Relaxed structures: Im-3m Li(110) on P21/m PbTi3O7(001)

9 cells of Li(110) on 3 of PbTi3O7(001), with [3-31] along [1-10]; the film is strained by +1.9% and −3.9% in the plane and +1.5% along its normal. The learned potential PET-MAD placed the film on the substrate, for up to three pairs of terminations. DFT then relaxed up to 6 Å on each side of the interface, with the rest of the substrate held and the rest of the film rigid, and the same atoms of each slab alone.

The interface (Li45O84Pb12Ti36), relaxed in r2SCAN+rVV10:
177
Lattice="3.8079 6.5848 0 -7.6159 6.5848 0 0 0 44.8" pbc="T T F"
O -0.954 1.172 6.929
O -4.762 7.757 6.929
O -0.954 7.757 6.929
Pb -2.86 2.668 7.182
Pb 0.947 2.668 7.182
Pb -2.86 9.253 7.182
O -4.762 4.562 8.088
O -0.954 4.562 8.088
Ti -4.765 6.394 8.135
Ti -0.957 6.394 8.135
Ti 2.851 6.394 8.135
O -4.762 11.147 8.088
O -6.668 6.572 8.426
O -2.86 6.572 8.426
O 0.948 6.572 8.426
O -2.859 2.515 9.493
O 0.948 2.515 9.493
O -2.859 9.1 9.493
O -4.763 7.141 9.952
O -0.955 7.141 9.952
O 2.853 7.141 9.952
Ti -6.667 7.363 10.218
Ti -2.859 7.363 10.218
Ti 0.949 7.363 10.218
Pb -0.954 3.824 10.339
Pb -4.762 10.409 10.339
Pb -0.954 10.409 10.339
O -2.859 5.472 10.941
O 0.949 5.472 10.941
O -2.859 12.057 10.941
O -6.667 7.718 12.113
O -2.859 7.718 12.113
O 0.949 7.718 12.113
Ti -2.856 5.727 12.734
Ti 0.952 5.727 12.734
Ti -2.856 12.312 12.734
O -2.856 3.81 13.022
O 0.952 3.81 13.022
O -2.856 10.395 13.022
O -4.76 5.806 13.138
O -0.952 5.805 13.138
O 2.856 5.805 13.138
Ti 0.952 2.176 13.703
Ti -2.856 8.76 13.703
Ti 0.952 8.76 13.703
O -0.952 1.917 14.164
O -4.76 8.502 14.164
O -0.952 8.502 14.164
O -6.664 6.678 14.612
O -2.856 6.678 14.612
O 0.952 6.678 14.612
Ti -4.76 6.419 15.074
Ti -0.952 6.419 15.074
Ti 2.856 6.419 15.074
O -2.856 2.789 15.638
O 0.952 2.789 15.638
O -2.856 9.374 15.638
O -4.76 4.785 15.754
O -0.952 4.785 15.754
O -4.76 11.37 15.754
Ti -0.952 2.868 16.042
Ti -4.76 9.453 16.042
Ti -0.952 9.453 16.042
O -0.952 0.895 16.666
O -4.76 7.479 16.666
O -0.952 7.479 16.666
O -0.952 3.151 17.84
O -4.76 9.736 17.84
O -0.952 9.736 17.84
Pb -2.856 4.875 18.091
Pb 0.952 4.875 18.091
Pb -2.856 11.46 18.091
Ti -0.952 1.275 18.622
Ti -4.76 7.86 18.622
Ti -0.952 7.86 18.622
O -6.664 8.067 18.909
O -2.856 8.067 18.909
O 0.952 8.067 18.909
O -4.76 6.071 19.11
O -0.952 6.071 19.11
O 2.856 6.071 19.11
O -2.856 4.048 20.279
O 0.952 4.048 20.279
O -2.856 10.633 20.279
O -0.952 2.053 20.48
O -4.76 8.638 20.48
O -0.952 8.638 20.48
Ti 0.952 2.26 20.767
Ti -2.856 8.844 20.767
Ti 0.952 8.844 20.767
Pb -4.76 5.244 21.298
Pb -0.952 5.244 21.298
Pb 2.856 5.244 21.298
O -6.664 6.968 21.549
O -2.856 6.968 21.549
O 0.952 6.968 21.549
O -2.878 2.691 22.723
O 1.024 2.707 22.716
O -2.887 9.295 22.727
Ti -2.872 7.242 23.333
Ti -6.64 7.344 23.298
Ti 0.94 7.392 23.285
O -0.943 0.885 23.678
O -4.754 7.417 23.731
O -0.971 7.468 23.722
O 1.005 5.501 23.913
O -2.889 12.052 23.898
O -2.873 5.473 23.985
Ti 0.996 3.774 24.339
Ti -2.89 10.309 24.29
Ti -2.859 3.702 24.502
O -0.886 3.504 24.587
O -1.047 10.059 24.815
O -4.726 10.027 24.86
O -6.653 8.127 25.303
O 0.951 8.155 25.332
O -2.872 8.103 25.431
Ti -0.947 1.559 25.523
Ti -4.784 8.146 25.632
Ti -0.944 8.056 25.611
Li -6.671 6.129 25.835
Li 0.976 6.169 25.883
Li -2.88 6.171 25.959
O -0.932 6.26 26.282
O 0.996 4.281 26.425
Ti -0.967 4.364 26.368
O -4.806 6.27 26.428
O -2.892 10.834 26.445
O 2.874 6.369 26.453
O -2.868 4.313 26.561
Ti -4.754 4.355 26.57
Ti -4.76 11.058 26.726
O -0.938 2.505 27.219
O -0.912 9.023 27.322
O -4.802 8.896 27.408
Li -2.84 9.125 27.358
Li -2.782 2.782 27.733
Li 0.862 2.828 27.736
Li 2.919 7.349 28.139
Li -4.843 7.067 28.152
Li -1.002 8.316 29.092
Li -4.662 9.512 29.122
Li 2.074 5.568 30.404
Li -3.941 4.559 30.513
Li -0.969 5.355 30.547
Li -6.514 6.677 30.672
Li -1.938 2.029 30.805
Li -3.499 7.474 30.908
Li -2.924 10.424 30.903
Li 0.952 2.862 30.975
Li -0.258 1.18 33.26
Li -2.797 3.375 33.26
Li 0.165 4.107 33.26
Li -5.336 5.57 33.26
Li -2.374 6.301 33.26
Li 0.588 7.033 33.26
Li -4.913 8.496 33.26
Li -1.951 9.228 33.26
Li -4.489 11.423 33.26
Li -1.53 2.277 35.705
Li 1.432 3.008 35.705
Li -4.069 4.472 35.705
Li -1.107 5.203 35.705
Li 1.855 5.935 35.705
Li -6.607 6.667 35.705
Li -3.645 7.398 35.705
Li -0.684 8.13 35.705
Li -3.222 10.325 35.705
Li -0.26 1.187 38.097
Li -2.798 3.382 38.097
Li 0.163 4.113 38.097
Li -5.337 5.577 38.097
Li -2.375 6.308 38.097
Li 0.586 7.04 38.097
Li -4.914 8.503 38.097
Li -1.952 9.235 38.097
Li -4.491 11.43 38.097

The strained slab of Im-3m Li(110) alone (Li45), relaxed in r2SCAN+rVV10:
45
Lattice="3.8079 6.5848 0 -7.6159 6.5848 0 0 0 23.04" pbc="T T F"
Li -0.543 0.871 6.672
Li -3.097 3.067 6.709
Li -0.14 3.797 6.7
Li -5.649 5.259 6.725
Li -2.685 5.989 6.715
Li 0.291 6.724 6.702
Li -5.197 8.174 6.678
Li -2.244 8.916 6.682
Li -4.794 11.111 6.702
Li -1.672 2.151 9.094
Li 1.288 2.881 9.075
Li -4.211 4.354 9.104
Li -1.252 5.077 9.098
Li 1.711 5.811 9.094
Li -6.765 6.554 9.093
Li -3.807 7.272 9.1
Li -0.839 8 9.095
Li -3.359 10.197 9.089
Li -0.239 1.276 11.532
Li -2.777 3.471 11.532
Li 0.185 4.203 11.532
Li -5.316 5.666 11.532
Li -2.354 6.398 11.532
Li 0.608 7.129 11.532
Li -4.893 8.593 11.532
Li -1.931 9.324 11.532
Li -4.47 11.519 11.532
Li -1.51 2.373 13.976
Li 1.452 3.105 13.976
Li -4.049 4.568 13.976
Li -1.087 5.3 13.976
Li 1.875 6.031 13.976
Li -6.587 6.763 13.976
Li -3.626 7.495 13.976
Li -0.664 8.226 13.976
Li -3.202 10.421 13.976
Li -0.24 1.283 16.368
Li -2.779 3.478 16.368
Li 0.183 4.21 16.368
Li -5.317 5.673 16.368
Li -2.355 6.405 16.368
Li 0.606 7.136 16.368
Li -4.894 8.6 16.368
Li -1.932 9.331 16.368
Li -4.471 11.526 16.368

The interface (Li45O84Pb12Ti36), relaxed in r2SCAN+rVV10:
177
Lattice="3.8079 6.5848 0 -7.6159 6.5848 0 0 0 44.8" pbc="T T F"
O -6.661 7.474 6.616
O -2.853 7.474 6.616
O 0.955 7.474 6.616
O -2.853 3.872 7.094
O 0.955 3.872 7.094
O -2.853 10.457 7.094
Ti -6.66 5.826 7.342
Ti -2.852 5.826 7.342
Ti 0.956 5.826 7.342
O -4.758 5.766 7.635
O -0.95 5.766 7.635
O 2.858 5.766 7.635
Ti 0.956 2.302 7.893
Ti -2.852 8.887 7.893
Ti 0.956 8.887 7.893
O -0.95 1.983 8.475
O -4.758 8.568 8.475
O -0.95 8.568 8.475
O -6.661 6.561 9.102
O -2.853 6.561 9.102
O 0.955 6.561 9.102
Ti -4.757 6.417 9.511
Ti -0.949 6.417 9.511
Ti 2.859 6.417 9.511
O -2.854 2.863 9.892
O 0.954 2.863 9.892
O -2.854 9.448 9.892
O -4.756 4.82 10.224
O -0.948 4.82 10.224
O -4.756 11.405 10.224
Ti -0.954 2.895 10.358
Ti -4.762 9.48 10.358
Ti -0.954 9.48 10.358
O -0.953 0.94 11.022
O -4.761 7.525 11.022
O -0.953 7.525 11.022
O -0.952 3.151 12.182
O -4.76 9.736 12.182
O -0.952 9.736 12.182
Pb -2.856 4.875 12.432
Pb 0.952 4.875 12.432
Pb -2.856 11.46 12.432
Ti -0.952 1.275 12.963
Ti -4.76 7.86 12.963
Ti -0.952 7.86 12.963
O -6.664 8.067 13.25
O -2.856 8.067 13.25
O 0.952 8.067 13.25
O -4.76 6.071 13.452
O -0.952 6.071 13.452
O 2.856 6.071 13.452
O -2.856 4.048 14.62
O 0.952 4.048 14.62
O -2.856 10.633 14.62
O -0.952 2.053 14.822
O -4.76 8.638 14.822
O -0.952 8.638 14.822
Ti 0.952 2.26 15.109
Ti -2.856 8.844 15.109
Ti 0.952 8.844 15.109
Pb -4.76 5.244 15.64
Pb -0.952 5.244 15.64
Pb 2.856 5.244 15.64
O -6.664 6.968 15.89
O -2.856 6.968 15.89
O 0.952 6.968 15.89
O -2.856 2.64 17.064
O 0.952 2.64 17.064
O -2.856 9.225 17.064
Ti -6.664 7.252 17.688
Ti -2.856 7.252 17.688
Ti 0.952 7.252 17.688
O -2.856 5.335 17.977
O 0.952 5.335 17.977
O -2.856 11.92 17.977
O -4.76 7.33 18.092
O -0.952 7.33 18.092
O 2.856 7.33 18.092
Ti -2.856 3.701 18.657
Ti 0.952 3.701 18.657
Ti -2.856 10.285 18.657
O -0.952 3.442 19.118
O -4.76 10.027 19.118
O -0.952 10.026 19.118
O -6.664 8.203 19.567
O -2.856 8.203 19.567
O 0.952 8.203 19.567
Ti -0.952 1.359 20.028
Ti -4.76 7.944 20.028
Ti -0.952 7.944 20.028
O -2.856 4.314 20.593
O 0.952 4.314 20.593
O -2.856 10.899 20.593
O -4.76 6.31 20.708
O -0.952 6.31 20.708
O 2.856 6.31 20.708
Ti -4.76 4.393 20.997
Ti -0.952 4.393 20.997
Ti -4.76 10.977 20.997
O -0.936 2.42 21.606
O -4.777 8.989 21.603
O -0.946 9.006 21.596
O -4.806 4.656 22.789
O -0.958 4.667 22.794
O -4.691 11.224 22.787
Pb -6.65 6.41 22.909
Pb -2.794 6.415 23.117
Pb 0.936 6.392 23.138
Ti -0.915 2.741 23.549
Ti -4.766 9.284 23.543
Ti -0.949 9.299 23.545
O -2.846 2.987 23.826
O 0.966 3.034 23.835
O -0.916 7.566 23.941
O -2.854 9.486 23.862
O -0.918 1.005 24
O -4.801 7.545 24
O -2.876 12.279 25.264
O -0.931 3.526 25.423
O -4.753 10.033 25.424
O -0.949 10.094 25.443
Ti -2.856 3.928 25.536
O -2.98 5.69 25.46
O 1.196 5.726 25.513
Li -4.863 6.447 25.535
Li 2.998 6.512 25.512
Ti -2.891 10.527 25.544
Ti 1.025 3.969 25.624
Li -0.941 3.148 27.32
O -2.805 10.26 27.338
O -2.802 3.685 27.379
O 0.823 3.811 27.424
Li -2.597 5.664 27.44
Li -0.949 10.19 27.425
Li 0.979 5.737 27.542
Li -3.237 8.676 27.986
Li -3.287 11.616 28.396
Li 1.371 2.503 28.544
Li 0.882 9.087 28.767
Pb -4.709 6.628 29.088
Pb 2.862 7.172 29.389
Pb -1.459 7.526 29.887
Li -0.116 5.289 30.808
Li -1.478 10.246 30.861
Li -4.178 8.673 31.017
Li -3.038 5.594 31.174
Li -6.252 6.353 31.248
Li 0.032 2.345 31.328
Li 2.687 5.096 31.281
Li 0.946 8.074 31.357
Li -1.675 2.967 33.716
Li 1.286 3.699 33.716
Li -4.214 5.162 33.716
Li -1.252 5.894 33.716
Li 1.709 6.625 33.716
Li -6.753 7.357 33.716
Li -3.791 8.088 33.716
Li -0.829 8.82 33.716
Li -3.368 11.015 33.716
Li -0.408 1.869 36.161
Li -2.947 4.064 36.161
Li 0.015 4.795 36.161
Li 2.977 5.527 36.161
Li -5.486 6.259 36.161
Li -2.524 6.99 36.161
Li 0.438 7.722 36.161
Li -5.062 9.185 36.161
Li -2.101 9.917 36.161
Li -1.677 2.974 38.553
Li 1.285 3.705 38.553
Li -4.215 5.169 38.553
Li -1.254 5.9 38.553
Li 1.708 6.632 38.553
Li -6.754 7.364 38.553
Li -3.792 8.095 38.553
Li -0.831 8.827 38.553
Li -3.369 11.022 38.553
